Relaxed structures from a DFT study of S on O's site in HfO2 (P21/c); on the O site with 3 Hf at a mean 2.08 Å

They can include metastable forms, forms that only their symmetry keeps from distorting, and reference structures, such as a clean host or a free molecule. Many lattices were held, and may come from another functional. Learned potentials proposed many of the starting structures, and made any amorphous part.

A supercell with the defect (48 Hf, 95 O and 1 S atoms, charge +3, net moment 1 μB), relaxed in HSE06:
144
Lattice="-4.2489 10.3633 -5.2169 4.2489 10.3633 5.2169 11.0918 -5.1816 -5.2374" pbc="T T T"
Hf 7.644 5.324 -8.881
O 6.137 6.501 -7.929
O 6.636 3.858 -7.714
O 6.649 9.018 -7.73
O 8.472 0.908 -7.074
O 8.495 6.085 -7.112
O 8.479 11.217 -7.058
O 3.353 6.008 -7.014
Hf 5.069 4.954 -6.725
Hf 5.088 10.144 -6.74
Hf 7.305 2.402 -6.316
Hf 2.236 7.504 -6.298
Hf 7.297 7.547 -6.311
O 9.033 -1.711 -6.025
O 3.902 3.434 -6.009
O 9.022 3.502 -6.028
O 3.922 8.621 -6.035
O 9.011 8.631 -6.029
O -1.334 8.829 -6.036
O 5.758 1.271 -5.351
O 10.877 6.434 -5.356
O 0.735 11.639 -5.362
O 10.817 11.562 -5.36
O 10.838 -3.911 -5.306
O 10.851 1.249 -5.342
O 5.734 6.431 -5.328
O 0.603 6.46 -5.328
O 5.718 11.618 -5.336
O 6.216 3.925 -5.115
O 1.091 9.086 -5.143
O 6.22 9.1 -5.115
O 8.083 1.733 -4.455
O 8.066 6.868 -4.452
O -2.087 11.988 -4.534
O 2.928 6.903 -4.406
O 2.958 12.115 -4.403
O 8.02 12.055 -4.449
Hf 4.649 2.806 -4.151
Hf 9.789 2.833 -4.152
Hf 9.764 7.981 -4.15
Hf -0.382 13.184 -4.153
Hf 9.73 -2.398 -4.121
Hf -0.438 7.935 -4.082
Hf 4.668 7.975 -4.14
Hf 9.698 13.141 -4.133
Hf 4.676 13.174 -4.123
Hf 6.951 0.231 -3.774
Hf 11.975 0.227 -3.687
Hf 1.772 5.394 -3.693
Hf 6.885 5.389 -3.701
Hf 12.012 5.4 -3.714
Hf 1.793 10.593 -3.696
Hf 6.864 10.561 -3.694
Hf 11.97 10.569 -3.727
Hf 6.864 15.752 -3.703
O 8.626 -0.843 -3.44
O 3.485 4.326 -3.434
O 8.592 4.298 -3.403
O -1.674 9.427 -3.393
O 3.48 9.491 -3.432
O 8.58 9.468 -3.404
O 3.478 14.691 -3.409
O 8.578 14.664 -3.408
O 5.344 1.32 -2.757
O 0.197 11.702 -2.758
O 10.415 1.343 -2.728
O 0.186 6.531 -2.713
O 5.305 6.493 -2.721
O 10.451 6.518 -2.736
O 5.307 11.69 -2.715
O 10.414 11.703 -2.745
O 5.303 16.876 -2.723
O 5.908 -1.394 -2.555
O 5.788 3.833 -2.511
O 0.624 3.896 -2.499
O 10.922 3.859 -2.522
O 0.666 9.03 -2.516
O 5.778 9.01 -2.508
O 10.908 9.038 -2.521
O 0.684 14.212 -2.515
O 5.782 14.202 -2.49
O 7.59 0.843 -1.817
O 2.478 6.008 -1.784
O 7.638 6.071 -1.822
O 12.778 6.08 -1.831
O 2.497 11.229 -1.818
O 7.611 11.24 -1.806
O 2.513 16.478 -1.824
Hf 4.606 -0.194 -1.594
Hf 4.224 4.967 -1.552
Hf 4.207 10.142 -1.556
Hf -0.955 5.01 -1.53
Hf 9.361 4.984 -1.545
Hf -0.888 10.163 -1.531
Hf 9.335 10.159 -1.544
Hf -0.923 15.277 -1.543
Hf 4.217 15.342 -1.536
Hf 6.522 2.424 -1.093
Hf 11.535 2.366 -1.107
Hf 6.452 7.545 -1.103
Hf 1.326 7.558 -1.076
Hf 11.562 7.568 -1.107
Hf 1.336 12.743 -1.082
Hf 6.433 12.733 -1.082
Hf 1.2 17.832 -1.095
Hf 1.194 2.572 -1.041
O 3.064 3.331 -0.904
O 8.195 3.486 -0.795
O 13.249 3.452 -0.837
O 3.048 8.626 -0.813
O 8.127 8.698 -0.755
O 3.05 13.839 -0.789
S 2.387 0.049 -0.499
O 4.883 6.442 -0.119
O 9.977 6.468 -0.122
O 4.868 11.602 -0.111
O 0.242 3.92 0.119
O 5.345 3.945 0.09
O 10.486 3.937 0.1
O 0.263 9.108 0.105
O 5.346 9.098 0.084
O 10.474 9.12 0.079
O 0.241 14.267 0.101
O 5.357 14.292 0.117
O 0.146 19.381 0.142
O 2.08 17.26 0.744
O 2.059 6.905 0.812
O 7.182 6.938 0.805
O 12.277 6.907 0.802
O 2.111 12.077 0.799
O 7.171 12.055 0.881
Hf 3.766 7.966 1.067
Hf 8.91 7.988 1.059
Hf 3.791 13.187 1.069
Hf 5.981 10.49 1.409
Hf 6.026 5.417 1.517
O 2.593 4.245 1.761
O 2.668 9.524 1.807
O 2.599 14.679 1.802
O 7.747 9.579 1.942
O 4.413 6.496 2.491
O 4.713 11.699 2.573
O 4.954 9.018 2.727
Hf 3.345 10.124 3.719
